Relaxed structures: P42/n Zr3Si(110) on P42/n Zr3Ge(110)

1 cell of Zr3Si(110) on 1 of Zr3Ge(110), with [001] along [001]; the film is strained by +0.7% and +0.5% in the plane and −0.4% along its normal. The learned potential PET-MAD placed the film on the substrate, for up to three pairs of terminations. DFT then relaxed up to 6 Å on each side of the interface, with the rest of the substrate held and the rest of the film rigid, and the same atoms of each slab alone.

The interface (16 Ge, 16 Si and 96 Zr atoms), relaxed in r2SCAN+rVV10:
128
Lattice="5.4603 0 0 0 15.6675 0 0 0 43.2" pbc="T T F"
Zr 5.369 3.67 6.763
Zr 2.815 11.502 6.763
Ge 4.033 1.313 7.028
Ge 4.154 9.147 7.029
Zr 1.338 0.898 7.607
Ge 1.278 5.941 7.604
Zr 1.389 8.734 7.607
Ge 1.444 13.775 7.601
Zr 4.053 6.568 8.021
Zr 4.131 14.402 8.018
Zr 2.726 3.659 8.193
Zr 0.005 11.492 8.197
Zr 4.283 1.319 9.842
Zr 0.051 4.201 9.754
Zr 3.916 9.15 9.842
Zr 2.679 12.034 9.751
Ge 1.595 1.923 10.216
Zr 1.519 6.976 10.227
Ge 1.142 9.756 10.218
Zr 1.213 14.808 10.227
Ge 3.9 14.396 10.849
Ge 4.293 6.563 10.851
Zr 2.917 4.106 11.409
Zr 5.278 11.938 11.407
Zr 2.769 0.813 12.58
Zr 5.421 8.647 12.58
Zr 0.182 2.442 12.668
Zr 2.548 10.276 12.668
Zr 0.182 5.392 13.051
Zr 2.769 7.02 13.138
Zr 2.548 13.226 13.051
Zr 5.421 14.854 13.138
Zr 2.912 3.726 14.334
Zr 5.278 11.559 14.334
Ge 4.296 1.278 14.849
Ge 3.894 9.112 14.849
Zr 1.521 0.885 15.473
Ge 1.566 5.906 15.498
Zr 1.209 8.719 15.473
Ge 1.164 13.74 15.498
Zr 4.251 6.531 15.891
Zr 3.939 14.364 15.891
Zr 0.039 3.638 15.963
Zr 2.691 11.472 15.963
Zr 2.688 4.195 17.586
Zr 0.043 12.029 17.585
Zr 3.94 1.301 17.659
Zr 4.251 9.135 17.658
Ge 1.164 1.924 18.055
Zr 1.2 6.943 18.086
Ge 1.567 9.758 18.055
Zr 1.53 14.777 18.085
Ge 3.886 6.556 18.705
Ge 4.305 14.389 18.704
Zr 5.281 4.11 19.214
Zr 2.912 11.943 19.212
Zr 5.42 0.815 20.42
Zr 2.771 8.649 20.42
Zr 2.58 2.438 20.493
Zr 0.151 10.271 20.493
Zr 2.524 5.399 20.889
Zr 0.205 13.234 20.89
Zr 5.41 7.023 20.982
Zr 2.781 14.854 20.983
Zr 5.292 3.7 22.165
Zr 2.901 11.535 22.164
Si 3.898 1.274 22.655
Si 4.295 9.108 22.654
Zr 1.221 0.855 23.284
Si 1.158 5.888 23.306
Zr 1.511 8.688 23.283
Si 1.574 13.722 23.306
Zr 2.68 3.627 23.75
Zr 3.943 6.536 23.701
Zr 0.053 11.461 23.75
Zr 4.25 14.369 23.7
Zr 4.253 1.296 25.431
Zr 0.056 4.204 25.377
Zr 3.941 9.13 25.429
Zr 2.676 12.037 25.376
Si 1.578 1.943 25.827
Si 1.156 9.777 25.826
Zr 1.216 14.809 25.85
Zr 1.516 6.975 25.85
Si 4.303 6.558 26.478
Si 3.89 14.39 26.477
Zr 2.913 4.127 26.959
Zr 5.28 11.961 26.959
Zr 2.786 0.816 28.153
Zr 0.184 2.426 28.236
Zr 5.406 8.655 28.152
Zr 2.553 10.257 28.234
Zr 0.182 5.405 28.641
Zr 2.546 13.236 28.638
Zr 2.786 7.012 28.725
Zr 5.406 14.843 28.723
Zr 2.913 3.72 29.919
Zr 5.276 11.558 29.918
Si 4.3 1.292 30.398
Si 3.891 9.129 30.398
Zr 1.515 0.843 31.02
Zr 1.215 8.679 31.02
Si 1.57 5.896 31.055
Si 1.161 13.729 31.056
Zr 0.059 3.627 31.501
Zr 4.245 6.536 31.451
Zr 2.674 11.46 31.5
Zr 3.942 14.37 31.453
Zr 3.984 1.286 33.193
Zr 2.677 4.211 33.162
Zr 4.207 9.119 33.197
Zr 0.05 12.043 33.159
Si 1.167 1.94 33.575
Zr 1.176 6.976 33.611
Si 1.563 9.774 33.577
Zr 1.554 14.812 33.612
Si 3.871 6.556 34.233
Si 4.319 14.392 34.235
Zr 5.333 4.122 34.804
Zr 2.851 11.96 34.801
Zr 2.714 2.421 35.76
Zr 0.007 10.26 35.755
Zr 0.065 0.717 35.923
Zr 2.662 8.543 35.922
Zr 2.306 5.495 36.175
Zr 0.426 13.333 36.177
Zr 5.327 7.231 36.427
Zr 2.855 15.06 36.43

The strained slab of P42/n Zr3Si(110) alone (16 Si and 48 Zr atoms), relaxed in r2SCAN+rVV10:
64
Lattice="5.4603 0 0 0 15.6675 0 0 0 28" pbc="T T F"
Zr 5.364 3.691 6.991
Zr 2.824 11.524 6.989
Si 4.035 1.335 7.28
Si 4.153 9.168 7.279
Zr 1.316 0.908 7.829
Zr 1.412 8.741 7.828
Si 1.229 5.953 7.862
Si 1.5 13.787 7.859
Zr 4.008 6.554 8.226
Zr 4.181 14.389 8.224
Zr 2.69 3.634 8.392
Zr 0.039 11.466 8.39
Zr 4.256 1.315 10.01
Zr 0.067 4.205 9.97
Zr 3.937 9.148 10.008
Zr 2.664 12.038 9.966
Si 1.574 1.93 10.399
Zr 1.525 6.988 10.422
Si 1.158 9.764 10.397
Zr 1.205 14.82 10.421
Si 4.303 6.568 11.025
Si 3.887 14.401 11.023
Zr 2.907 4.122 11.563
Zr 5.284 11.955 11.561
Zr 2.784 0.822 12.732
Zr 5.404 8.661 12.731
Zr 0.182 2.432 12.815
Zr 2.552 10.263 12.813
Zr 0.18 5.411 13.219
Zr 2.545 13.242 13.217
Zr 2.784 7.018 13.303
Zr 5.404 14.849 13.302
Zr 2.911 3.726 14.498
Zr 5.274 11.564 14.497
Si 4.298 1.298 14.977
Si 3.889 9.135 14.977
Zr 1.513 0.849 15.599
Si 1.568 5.902 15.633
Zr 1.214 8.685 15.599
Si 1.159 13.735 15.634
Zr 4.243 6.542 16.03
Zr 3.94 14.376 16.031
Zr 0.057 3.634 16.08
Zr 2.672 11.466 16.079
Zr 2.675 4.217 17.741
Zr 0.049 12.049 17.738
Zr 3.982 1.292 17.771
Zr 4.206 9.125 17.776
Si 1.165 1.946 18.154
Zr 1.175 6.982 18.189
Si 1.561 9.78 18.155
Zr 1.552 14.818 18.191
Si 3.869 6.562 18.812
Si 4.318 14.398 18.813
Zr 5.332 4.128 19.382
Zr 2.849 11.967 19.379
Zr 2.712 2.427 20.339
Zr 0.005 10.266 20.333
Zr 0.063 0.723 20.502
Zr 2.66 8.549 20.501
Zr 2.304 5.501 20.754
Zr 0.424 13.339 20.756
Zr 5.325 7.237 21.005
Zr 2.853 15.066 21.008

The interface (16 Ge, 16 Si and 96 Zr atoms), relaxed in r2SCAN+rVV10:
128
Lattice="5.4603 0 0 0 15.6675 0 0 0 43.2" pbc="T T F"
Zr 0.085 4.197 6.981
Zr 2.651 12.028 6.979
Zr 4.172 1.317 7.113
Zr 4.027 9.147 7.108
Ge 1.477 1.843 7.24
Ge 1.26 9.675 7.241
Zr 1.511 6.909 7.482
Zr 1.224 14.742 7.479
Ge 4.256 6.489 7.867
Ge 3.938 14.322 7.868
Zr 2.851 4.028 8.485
Zr 5.359 11.868 8.488
Zr 2.751 0.771 9.666
Zr 0.086 2.462 9.722
Zr 5.437 8.606 9.664
Zr 2.648 10.296 9.719
Zr 0.196 5.367 10.071
Zr 2.532 13.2 10.074
Zr 2.77 7.022 10.203
Zr 5.421 14.857 10.202
Zr 2.89 3.72 11.437
Zr 5.297 11.556 11.436
Ge 4.296 1.278 11.924
Ge 3.894 9.112 11.924
Zr 1.521 0.885 12.549
Zr 1.209 8.719 12.549
Ge 1.566 5.906 12.573
Ge 1.164 13.74 12.573
Zr 0.039 3.638 13.038
Zr 4.251 6.531 12.967
Zr 2.691 11.472 13.038
Zr 3.939 14.364 12.967
Zr 3.939 1.303 14.737
Zr 2.691 4.196 14.665
Zr 4.251 9.137 14.737
Zr 0.039 12.03 14.665
Ge 1.164 1.927 15.13
Ge 1.566 9.761 15.13
Zr 1.209 6.949 15.155
Zr 1.521 14.782 15.155
Ge 3.894 6.555 15.779
Ge 4.296 14.389 15.779
Zr 5.287 4.111 16.3
Zr 2.904 11.945 16.3
Zr 5.424 0.82 17.49
Zr 2.768 8.653 17.491
Zr 2.564 2.445 17.567
Zr 0.168 10.279 17.568
Zr 2.555 5.394 17.966
Zr 0.177 13.228 17.966
Zr 5.414 7.016 18.054
Zr 2.778 14.851 18.054
Zr 5.285 3.723 19.246
Zr 2.906 11.556 19.246
Ge 3.894 1.275 19.756
Ge 4.3 9.109 19.756
Zr 1.212 0.892 20.397
Ge 1.162 5.91 20.407
Zr 1.52 8.726 20.397
Ge 1.57 13.745 20.407
Zr 3.939 6.531 20.821
Zr 4.254 14.364 20.822
Zr 2.681 3.633 20.88
Zr 0.052 11.466 20.878
Zr 0.046 4.202 22.509
Zr 2.685 12.035 22.508
Zr 4.249 1.296 22.565
Zr 3.944 9.13 22.565
Si 1.574 1.948 22.946
Si 1.159 9.781 22.945
Zr 1.515 6.986 22.982
Zr 1.218 14.82 22.983
Si 4.299 6.558 23.597
Si 3.894 14.391 23.597
Zr 2.899 4.136 24.081
Zr 5.295 11.97 24.082
Zr 2.78 0.811 25.279
Zr 5.413 8.646 25.278
Zr 0.19 2.436 25.36
Zr 2.542 10.269 25.358
Zr 0.177 5.407 25.762
Zr 2.782 7.024 25.843
Zr 2.555 13.241 25.762
Zr 5.411 14.857 25.843
Zr 2.897 3.711 27.041
Zr 5.297 11.544 27.04
Si 4.301 1.292 27.517
Si 3.892 9.129 27.517
Zr 1.516 0.843 28.139
Zr 1.216 8.679 28.139
Si 1.571 5.896 28.173
Si 1.162 13.729 28.175
Zr 0.06 3.627 28.62
Zr 4.246 6.536 28.57
Zr 2.675 11.46 28.619
Zr 3.943 14.37 28.571
Zr 2.672 4.204 30.245
Zr 0.061 12.035 30.248
Zr 3.947 1.291 30.295
Zr 4.25 9.121 30.295
Si 1.162 1.931 30.689
Zr 1.217 6.983 30.725
Si 1.573 9.766 30.69
Zr 1.514 14.816 30.725
Si 3.893 6.534 31.348
Si 4.301 14.368 31.349
Zr 5.292 4.107 31.795
Zr 2.896 11.946 31.797
Zr 5.407 0.795 33.03
Zr 2.786 8.626 33.032
Zr 2.539 2.432 33.159
Zr 0.196 10.269 33.159
Zr 2.652 5.36 33.514
Zr 0.079 13.199 33.517
Zr 5.441 7.051 33.585
Zr 2.753 14.887 33.584
Zr 5.366 3.773 34.772
Zr 2.839 11.607 34.768
Si 3.929 1.314 35.31
Si 4.269 9.15 35.307
Zr 1.23 0.908 35.769
Zr 1.505 8.749 35.768
Si 1.277 5.974 35.941
Si 1.463 13.802 35.942
Zr 4.022 6.554 36.119
Zr 4.171 14.379 36.12
Zr 2.682 3.616 36.207
Zr 0.053 11.448 36.212

The strained slab of P42/n Zr3Si(110) alone (16 Si and 48 Zr atoms), relaxed in r2SCAN+rVV10:
64
Lattice="5.4603 0 0 0 15.6675 0 0 0 26.88" pbc="T T F"
Zr 0.085 4.257 6.725
Zr 2.655 12.09 6.725
Zr 4.224 1.339 6.787
Zr 3.977 9.171 6.788
Si 1.5 1.913 6.923
Si 1.24 9.747 6.923
Zr 1.49 6.995 7.063
Zr 1.25 14.829 7.063
Si 3.944 14.39 7.55
Si 4.256 6.555 7.551
Zr 2.889 4.077 8.091
Zr 5.314 11.912 8.091
Zr 2.735 0.78 9.289
Zr 0.005 8.613 9.289
Zr 0.118 2.488 9.377
Zr 2.621 10.323 9.377
Zr 0.19 5.413 9.735
Zr 2.546 13.248 9.734
Zr 2.792 7.052 9.837
Zr 5.407 14.885 9.837
Zr 2.881 3.713 11.062
Zr 5.32 11.548 11.062
Si 4.304 1.298 11.523
Si 3.895 9.134 11.523
Zr 1.519 0.849 12.145
Zr 1.22 8.685 12.145
Si 1.574 5.902 12.18
Si 1.165 13.735 12.181
Zr 0.063 3.633 12.626
Zr 4.249 6.542 12.577
Zr 2.678 11.466 12.625
Zr 3.946 14.376 12.578
Zr 3.95 1.297 14.302
Zr 2.675 4.21 14.252
Zr 4.254 9.127 14.302
Zr 0.065 12.041 14.254
Si 1.166 1.937 14.696
Zr 1.221 6.989 14.731
Si 1.577 9.772 14.697
Zr 1.517 14.822 14.731
Si 3.897 6.539 15.355
Si 4.304 14.374 15.356
Zr 5.296 4.113 15.802
Zr 2.899 11.952 15.803
Zr 5.41 0.801 17.036
Zr 2.789 8.632 17.039
Zr 2.542 2.438 17.165
Zr 0.2 10.275 17.165
Zr 2.655 5.366 17.521
Zr 0.083 13.205 17.524
Zr 5.445 7.057 17.592
Zr 2.756 14.893 17.591
Zr 5.37 3.779 18.778
Zr 2.843 11.613 18.775
Si 3.933 1.32 19.316
Si 4.272 9.156 19.313
Zr 1.233 0.914 19.775
Zr 1.509 8.755 19.774
Si 1.28 5.98 19.947
Si 1.466 13.808 19.948
Zr 4.026 6.56 20.126
Zr 4.175 14.385 20.126
Zr 2.686 3.622 20.214
Zr 0.056 11.454 20.218

The interface (16 Ge, 16 Si and 96 Zr atoms), relaxed in r2SCAN+rVV10:
128
Lattice="5.4603 0 0 0 15.6675 0 0 0 43.2" pbc="T T F"
Zr 2.821 0.603 6.761
Zr 5.354 8.438 6.757
Zr 0.449 2.366 7.02
Zr 2.269 10.187 7.019
Zr 2.666 7.13 7.253
Zr 0.069 14.964 7.252
Zr 5.426 5.409 7.396
Zr 2.752 13.25 7.392
Zr 2.867 3.726 8.38
Zr 5.321 11.561 8.381
Ge 4.323 1.289 8.987
Ge 3.863 9.123 8.987
Zr 1.565 0.881 9.609
Ge 1.556 5.9 9.63
Zr 1.162 8.71 9.607
Ge 1.171 13.735 9.631
Zr 4.208 6.554 10.003
Zr 3.978 14.39 10.005
Zr 0.038 3.64 10.064
Zr 2.686 11.471 10.059
Zr 2.691 4.196 11.727
Zr 0.039 12.03 11.727
Zr 3.939 1.303 11.799
Zr 4.251 9.137 11.799
Ge 1.164 1.927 12.192
Zr 1.209 6.949 12.216
Ge 1.566 9.761 12.192
Zr 1.521 14.782 12.216
Ge 3.894 6.555 12.841
Ge 4.296 14.389 12.841
Zr 5.278 4.108 13.355
Zr 2.912 11.942 13.355
Zr 5.421 0.813 14.551
Zr 2.548 2.442 14.639
Zr 2.769 8.647 14.551
Zr 0.182 10.276 14.639
Zr 2.548 5.392 15.021
Zr 0.182 13.226 15.021
Zr 5.421 7.02 15.109
Zr 2.769 14.854 15.109
Zr 5.276 3.721 16.308
Zr 2.91 11.553 16.308
Ge 3.892 1.274 16.821
Ge 4.298 9.108 16.821
Zr 1.209 0.882 17.446
Zr 1.52 8.715 17.446
Ge 1.161 5.906 17.473
Ge 1.569 13.74 17.473
Zr 2.687 3.637 17.935
Zr 3.938 6.532 17.867
Zr 0.044 11.47 17.933
Zr 4.252 14.366 17.869
Zr 4.249 1.305 19.629
Zr 0.04 4.202 19.562
Zr 3.94 9.14 19.629
Zr 2.688 12.035 19.561
Ge 1.565 1.93 20.026
Ge 1.164 9.763 20.027
Zr 1.524 6.95 20.056
Zr 1.205 14.784 20.056
Ge 4.302 6.563 20.68
Ge 3.888 14.396 20.681
Zr 2.91 4.115 21.186
Zr 5.281 11.949 21.186
Zr 2.773 0.821 22.392
Zr 5.417 8.655 22.393
Zr 0.157 2.443 22.469
Zr 2.577 10.278 22.466
Zr 0.199 5.406 22.867
Zr 2.528 13.239 22.866
Zr 2.777 7.027 22.958
Zr 5.412 14.861 22.958
Zr 2.896 3.707 24.138
Zr 5.29 11.542 24.139
Si 4.295 1.281 24.626
Si 3.895 9.115 24.626
Zr 1.513 0.863 25.252
Si 1.571 5.896 25.282
Zr 1.216 8.697 25.253
Si 1.157 13.729 25.283
Zr 0.05 3.635 25.725
Zr 4.246 6.542 25.675
Zr 2.679 11.469 25.726
Zr 3.942 14.375 25.675
Zr 2.668 4.206 27.347
Zr 0.06 12.04 27.348
Zr 3.943 1.302 27.4
Zr 4.247 9.132 27.4
Si 1.158 1.942 27.794
Zr 1.213 6.994 27.829
Si 1.569 9.777 27.795
Zr 1.51 14.827 27.83
Si 3.889 6.544 28.453
Si 4.297 14.379 28.454
Zr 5.273 4.111 28.929
Zr 2.913 11.951 28.931
Zr 5.403 0.832 30.127
Zr 2.783 8.66 30.128
Zr 2.551 2.434 30.209
Zr 0.181 10.271 30.211
Zr 2.544 5.413 30.613
Zr 0.179 13.25 30.615
Zr 5.403 7.02 30.698
Zr 2.783 14.856 30.699
Zr 5.277 3.727 31.868
Zr 2.909 11.558 31.866
Si 3.902 1.283 32.398
Si 4.287 9.114 32.398
Zr 1.226 0.838 33.008
Si 1.137 5.907 33.039
Zr 1.502 8.67 33.007
Si 1.594 13.741 33.04
Zr 3.921 6.534 33.409
Zr 4.268 14.369 33.406
Zr 2.658 3.637 33.463
Zr 0.07 11.473 33.466
Zr 0.005 4.212 35.046
Zr 2.724 12.046 35.045
Zr 4.123 1.288 35.181
Zr 4.066 9.123 35.18
Si 1.461 1.924 35.553
Zr 1.403 6.956 35.603
Si 1.267 9.758 35.554
Zr 1.323 14.788 35.604
Si 4.151 6.536 36.16
Si 4.036 14.37 36.157
Zr 2.798 4.2 36.433
Zr 5.383 12.034 36.433

The strained slab of P42/n Zr3Si(110) alone (16 Si and 48 Zr atoms), relaxed in r2SCAN+rVV10:
64
Lattice="5.4603 0 0 0 15.6675 0 0 0 28" pbc="T T F"
Zr 2.849 0.69 6.975
Zr 5.347 8.531 6.973
Zr 0.386 2.414 7.304
Zr 2.349 10.248 7.305
Zr 2.678 7.143 7.496
Zr 0.057 14.977 7.495
Zr 0.031 5.524 7.618
Zr 2.701 13.357 7.619
Zr 2.894 3.745 8.637
Zr 5.303 11.579 8.638
Si 4.307 1.3 9.214
Si 3.89 9.134 9.215
Zr 1.542 0.886 9.798
Si 1.563 5.923 9.845
Zr 1.195 8.72 9.799
Si 1.172 13.757 9.846
Zr 4.216 6.564 10.228
Zr 3.979 14.398 10.229
Zr 0.054 3.654 10.279
Zr 2.682 11.488 10.28
Zr 2.674 4.207 11.885
Zr 0.062 12.041 11.887
Zr 3.948 1.305 11.975
Zr 4.252 9.135 11.975
Si 1.164 1.945 12.368
Zr 1.219 6.997 12.404
Si 1.575 9.78 12.37
Zr 1.515 14.83 12.404
Si 3.895 6.547 13.027
Si 4.302 14.382 13.029
Zr 5.279 4.114 13.503
Zr 2.918 11.954 13.506
Zr 5.408 0.835 14.701
Zr 2.788 8.663 14.702
Zr 2.556 2.437 14.784
Zr 0.186 10.274 14.786
Zr 2.549 5.417 15.188
Zr 0.184 13.253 15.19
Zr 5.408 7.023 15.273
Zr 2.788 14.859 15.274
Zr 5.282 3.73 16.443
Zr 2.914 11.561 16.441
Si 3.908 1.286 16.973
Si 4.293 9.117 16.972
Zr 1.231 0.841 17.582
Si 1.142 5.91 17.614
Zr 1.508 8.674 17.582
Si 1.6 13.744 17.614
Zr 2.663 3.64 18.038
Zr 3.927 6.537 17.984
Zr 0.075 11.476 18.041
Zr 4.274 14.372 17.981
Zr 0.01 4.215 19.62
Zr 2.73 12.049 19.62
Zr 4.128 1.291 19.756
Zr 4.071 9.126 19.755
Si 1.466 1.927 20.128
Si 1.272 9.762 20.129
Zr 1.409 6.96 20.178
Zr 1.328 14.791 20.179
Si 4.157 6.539 20.735
Si 4.041 14.373 20.732
Zr 2.804 4.203 21.008
Zr 5.389 12.037 21.007
